Relaxed structures: Fm-3m Pt(111) on I4/mmm RbAgO(110)

12 cells of Pt(111) on 2 of RbAgO(110), with [10-1] along [001]; the film is strained by +3.2% and −2.5% in the plane and −0.4% along its normal. The learned potential PET-MAD placed the film on the substrate, for up to three pairs of terminations. DFT then relaxed up to 6 Å on each side of the interface, with the rest of the substrate held and the rest of the film rigid, and the same atoms of each slab alone.

The interface (Ag24O24Pt72Rb24), relaxed in r2SCAN+rVV10:
144
Lattice="5.7457 0 0 0 14.0963 0 0 0 46.08" pbc="T T F"
Rb 0.003 2.295 6.779
Rb 2.879 4.753 6.78
Rb 2.876 9.343 6.779
Rb 0.006 11.801 6.78
Ag 2.876 0 7.085
O 2.875 2.053 7.112
O 0.008 4.995 7.107
Ag 0.003 7.048 7.085
O 0.002 9.101 7.112
O 2.881 12.043 7.107
Ag 2.874 2.071 9.156
Ag 0.005 4.983 9.153
Ag 0.002 9.119 9.156
Ag 2.878 12.031 9.153
Ag 2.873 0 11.211
O 2.873 2.046 11.201
O 0 5.002 11.201
Ag 0 7.048 11.211
O 0 9.094 11.201
O 2.873 12.05 11.201
Rb 0 2.209 11.364
Rb 2.873 4.84 11.364
Rb 2.873 9.257 11.364
Rb 0 11.888 11.364
Rb 2.873 2.209 13.995
Rb 0 4.84 13.995
Rb 0 9.257 13.995
Rb 2.873 11.888 13.995
Ag 0 0 14.149
Ag 2.873 7.048 14.149
O 0 2.046 14.158
O 2.873 5.002 14.158
O 2.873 9.094 14.158
O 0 12.05 14.158
Ag 0 2.055 16.204
Ag 2.873 4.993 16.204
Ag 2.873 9.104 16.204
Ag 0 12.041 16.204
O 0 2.046 18.25
O 2.873 5.002 18.25
O 2.873 9.094 18.25
O 0 12.05 18.25
Ag 0 0 18.259
Ag 2.873 7.048 18.259
Rb 2.873 2.209 18.413
Rb 0 4.84 18.413
Rb 0 9.257 18.413
Rb 2.873 11.888 18.413
Ag 2.874 -0.001 21.031
Rb 0 2.209 21.043
Rb 2.873 4.84 21.043
Rb 2.873 9.257 21.043
Rb 0 11.888 21.043
O 2.873 2.044 21.065
O 2.874 12.05 21.066
Ag 0 7.057 21.323
O 0 5.016 21.357
O -0.001 9.096 21.399
Ag 2.869 1.972 23.103
Ag 2.866 12.121 23.103
Ag 5.741 5.126 23.429
Ag 5.74 8.964 23.472
O 2.865 2.036 25.106
O 2.859 12.057 25.106
Rb 5.738 2.157 25.174
Rb 2.866 4.755 25.176
Rb 2.863 9.342 25.183
Rb 5.734 11.955 25.162
Ag 2.862 0 25.311
O 5.738 4.975 25.522
O 5.735 9.131 25.589
Ag 5.737 7.046 25.659
Pt 5.736 9.438 27.849
Pt 5.737 4.734 27.89
Pt 2.863 0.044 28.047
Pt 5.736 0.019 28.067
Pt 1.442 2.37 28.12
Pt 4.284 2.37 28.12
Pt 1.472 7.073 28.067
Pt 4.254 7.073 28.067
Pt 1.462 11.793 28.1
Pt 4.263 11.793 28.1
Pt 2.863 4.715 28.186
Pt 2.863 9.441 28.192
Pt 1.392 3.995 30.349
Pt 4.332 3.995 30.349
Pt 5.735 6.321 30.294
Pt 1.394 8.682 30.337
Pt 4.33 8.682 30.337
Pt 5.735 10.998 30.27
Pt 2.862 1.644 30.388
Pt 5.735 1.617 30.363
Pt 2.862 6.37 30.385
Pt 2.862 11.041 30.411
Pt 1.43 13.383 30.364
Pt 4.295 13.384 30.364
Pt 1.422 0.875 32.594
Pt 4.301 0.875 32.594
Pt 2.861 3.243 32.588
Pt 5.734 3.232 32.59
Pt 1.421 5.586 32.581
Pt 4.302 5.586 32.581
Pt 2.861 7.949 32.599
Pt 5.734 7.915 32.571
Pt 1.407 10.272 32.583
Pt 4.316 10.272 32.584
Pt 2.861 12.623 32.608
Pt 5.734 12.605 32.571
Pt 2.861 0.12 34.816
Pt 5.734 0.12 34.816
Pt 1.425 2.47 34.816
Pt 4.298 2.47 34.816
Pt 2.861 4.819 34.816
Pt 5.734 4.819 34.816
Pt 1.425 7.168 34.816
Pt 4.298 7.168 34.816
Pt 2.861 9.518 34.816
Pt 5.734 9.518 34.816
Pt 1.425 11.867 34.816
Pt 4.298 11.867 34.816
Pt 2.862 1.729 37.053
Pt 5.735 1.729 37.053
Pt 1.426 4.079 37.053
Pt 4.299 4.079 37.053
Pt 2.862 6.428 37.053
Pt 5.735 6.428 37.053
Pt 1.426 8.777 37.053
Pt 4.299 8.777 37.053
Pt 2.862 11.127 37.053
Pt 5.735 11.127 37.053
Pt 1.426 13.476 37.053
Pt 4.299 13.476 37.053
Pt 1.427 0.996 39.324
Pt 4.3 0.996 39.324
Pt 2.864 3.345 39.324
Pt 5.736 3.345 39.324
Pt 1.427 5.694 39.324
Pt 4.3 5.694 39.324
Pt 2.864 8.044 39.324
Pt 5.736 8.044 39.324
Pt 1.427 10.393 39.324
Pt 4.3 10.393 39.324
Pt 2.864 12.742 39.324
Pt 5.736 12.742 39.324

The strained slab of Fm-3m Pt(111) alone (Pt72), relaxed in r2SCAN+rVV10:
72
Lattice="5.7457 0 0 0 14.0963 0 0 0 25.6" pbc="T T F"
Pt 2.862 0.061 7.19
Pt 5.735 0.061 7.189
Pt 1.426 2.41 7.189
Pt 4.299 2.41 7.189
Pt 2.862 4.76 7.189
Pt 5.735 4.76 7.189
Pt 1.425 7.109 7.19
Pt 4.299 7.109 7.19
Pt 2.862 9.458 7.189
Pt 5.735 9.458 7.189
Pt 1.425 11.808 7.189
Pt 4.298 11.808 7.189
Pt 2.861 1.685 9.461
Pt 5.734 1.685 9.462
Pt 1.424 4.034 9.462
Pt 4.297 4.034 9.461
Pt 2.861 6.384 9.461
Pt 5.734 6.383 9.462
Pt 1.424 8.733 9.461
Pt 4.297 8.733 9.461
Pt 2.861 11.083 9.461
Pt 5.734 11.082 9.462
Pt 1.425 13.432 9.462
Pt 4.297 13.432 9.461
Pt 1.424 0.93 11.693
Pt 4.297 0.929 11.693
Pt 2.86 3.279 11.693
Pt 5.733 3.279 11.693
Pt 1.424 5.628 11.693
Pt 4.296 5.628 11.693
Pt 2.86 7.978 11.693
Pt 5.733 7.978 11.693
Pt 1.424 10.327 11.693
Pt 4.297 10.327 11.693
Pt 2.861 12.677 11.693
Pt 5.733 12.677 11.693
Pt 2.861 0.179 13.919
Pt 5.733 0.179 13.919
Pt 1.424 2.529 13.919
Pt 4.297 2.529 13.919
Pt 2.861 4.878 13.919
Pt 5.733 4.878 13.919
Pt 1.424 7.228 13.919
Pt 4.297 7.228 13.919
Pt 2.861 9.577 13.919
Pt 5.733 9.577 13.919
Pt 1.424 11.926 13.919
Pt 4.297 11.926 13.919
Pt 2.861 1.788 16.155
Pt 5.734 1.788 16.155
Pt 1.425 4.138 16.155
Pt 4.298 4.138 16.155
Pt 2.861 6.487 16.155
Pt 5.734 6.487 16.155
Pt 1.425 8.836 16.155
Pt 4.298 8.836 16.155
Pt 2.861 11.186 16.155
Pt 5.734 11.186 16.155
Pt 1.425 13.535 16.155
Pt 4.298 13.535 16.155
Pt 1.426 1.054 18.427
Pt 4.299 1.054 18.427
Pt 2.863 3.404 18.427
Pt 5.736 3.404 18.427
Pt 1.426 5.753 18.427
Pt 4.299 5.753 18.427
Pt 2.863 8.103 18.427
Pt 5.736 8.103 18.427
Pt 1.426 10.452 18.427
Pt 4.299 10.452 18.427
Pt 2.863 12.802 18.427
Pt 5.736 12.802 18.427
